Relaxed surfaces of Ga2Sc2PtPd3 (P3m1)

Miller indices refer to the conventional cell with roughly a = 4.3 Å, c = 8.4 Å. A slab's termination, or an adsorbate's site, needn't be the most stable one. Unless it was free, the lattice is the bulk crystal's, which may come from another functional.

A (0001) slab (4 Ga, 6 Pd, 2 Pt and 4 Sc atoms), relaxed in r2SCAN with the first 8 atoms held:
16
Lattice="4.2711 0 0 -2.1355 3.6988 0 0 0 30.6596" pbc="T T F"
Pd 2.136 1.233 11.71
Ga 0 0 12.53
Pt 0 2.466 13.227
Sc 2.136 1.233 14.6
Pd 0 2.466 16.059
Ga 0 0 16.809
Pd 2.136 1.233 17.514
Sc 0 2.466 18.947
Pd 0 2.466 7.621
Ga 0 0 8.176
Pd 2.136 1.233 8.913
Sc 0 2.466 10.341
Pd 2.136 1.233 20.308
Ga 0 0 21.127
Pt 0 2.466 21.935
Sc 2.136 1.233 23.004

A (01-12) slab (8 Ga, 12 Pd, 4 Pt and 8 Sc atoms), relaxed in r2SCAN with the first 12 atoms held:
32
Lattice="4.2711 0 0 0 11.3509 0 0 0 25.2151" pbc="T T F"
Sc 2.136 2.441 11.192
Pd 0 4.284 11.233
Ga 0 0.016 11.65
Ga 2.136 5.71 11.634
Pt 0 7.042 12.114
Sc 2.136 8.888 12.154
Pd 2.136 0.25 13.074
Pd 0 2.157 13.061
Sc 0 4.851 13.997
Pd 2.136 6.695 14.038
Ga 0 8.12 14.439
Ga 2.136 2.426 14.455
Pd 0 8.683 7.543
Pd 2.136 6.793 7.667
Sc 0 0.05 8.547
Pd 2.136 1.926 8.545
Ga 0 3.323 8.753
Ga 2.136 8.978 8.803
Pt 2.136 4.623 9.317
Sc 0 6.508 9.367
Pd 2.136 11.099 10.235
Pd 0 9.213 10.285
Pt 2.136 9.459 14.925
Sc 0 11.31 14.955
Pd 0 2.752 15.903
Pd 2.136 4.576 15.993
Sc 2.136 7.328 16.708
Pd 0 9.055 16.851
Ga 0 5.332 16.995
Sc 2.136 2.119 17.441
Ga 2.136 10.43 17.367
Pt 0 0.424 17.534

A (01-13) slab (10 Ga, 15 Pd, 5 Pt and 10 Sc atoms), relaxed in r2SCAN with the first 16 atoms held:
40
Lattice="4.2711 0 0 -2.1355 14.0446 0 0 0 25.2819" pbc="T T F"
Ga 0 5.858 11.03
Sc 2.136 3.529 12.019
Pd 0 8.238 11.985
Pd 2.136 12.879 12.036
Ga 2.136 0.312 12.144
Pt 0 1.713 12.349
Pd 2.136 6.372 12.378
Sc 0 11.065 12.364
Ga 2.136 8.78 13.297
Pd 2.136 1.757 14.303
Sc 0 6.452 14.287
Pd 2.136 11.16 14.252
Ga 0 3.234 14.411
Pt 2.136 4.636 14.616
Pd 0 9.294 14.646
Sc 2.136 13.987 14.631
Pd 0 2.34 7.535
Ga 0 8.518 7.495
Pd 2.135 7.122 7.582
Sc 0 11.638 7.656
Pt 2.136 9.921 7.834
Pd 2.135 0.52 7.944
Sc 0 5.289 7.978
Ga 2.135 2.974 8.674
Sc 0 0.621 9.73
Pd 2.135 5.323 9.688
Pd 0 9.94 9.796
Ga 2.136 11.405 9.904
Pd -0.001 3.472 10.102
Sc 2.135 8.13 10.063
Pt 0.001 12.831 10.082
Ga 0 11.655 15.694
Sc 2.136 9.235 16.382
Pd 2.136 0.11 16.613
Pd 0 4.657 16.585
Pt 0 7.465 16.725
Sc 2.135 2.936 16.791
Ga 2.135 6.137 16.795
Pd 2.136 12.406 16.802
Ga 0 0.999 17.484

A (10-12) slab (8 Ga, 12 Pd, 4 Pt and 8 Sc atoms), relaxed in r2SCAN with the first 12 atoms held:
32
Lattice="4.2711 0 0 0 11.3509 0 0 0 25.199" pbc="T T F"
Ga 2.136 0.889 10.748
Ga 0 6.545 10.732
Sc 0 3.263 11.163
Pd 2.136 5.173 11.179
Pt 0 0.614 12.138
Pd 2.136 10.011 12.084
Pd 0 5.473 13.062
Sc 2.136 7.363 13.061
Ga 2.136 4.135 13.538
Ga 0 9.829 13.554
Sc 2.136 0.852 13.968
Pd 0 2.762 13.984
Pd 0 10.214 7.604
Sc 2.136 0.646 7.757
Ga 2.136 8.89 7.862
Ga 0 3.771 8.155
Pd 0 7.526 8.371
Sc 2.136 5.726 8.499
Pd 0 1.145 9.248
Pt 2.136 3.033 9.207
Sc 0 9.801 10.242
Pd 2.136 7.886 10.261
Pd 0 7.607 14.824
Pt 2.136 9.537 14.965
Pd 2.136 3.081 15.884
Sc 0 5.002 15.863
Ga 0 1.734 16.394
Ga 2.136 7.462 16.437
Pd 2.136 0.392 16.623
Sc 0 9.749 16.656
Pd 2.136 5.243 17.564
Pt 0 7.12 17.624
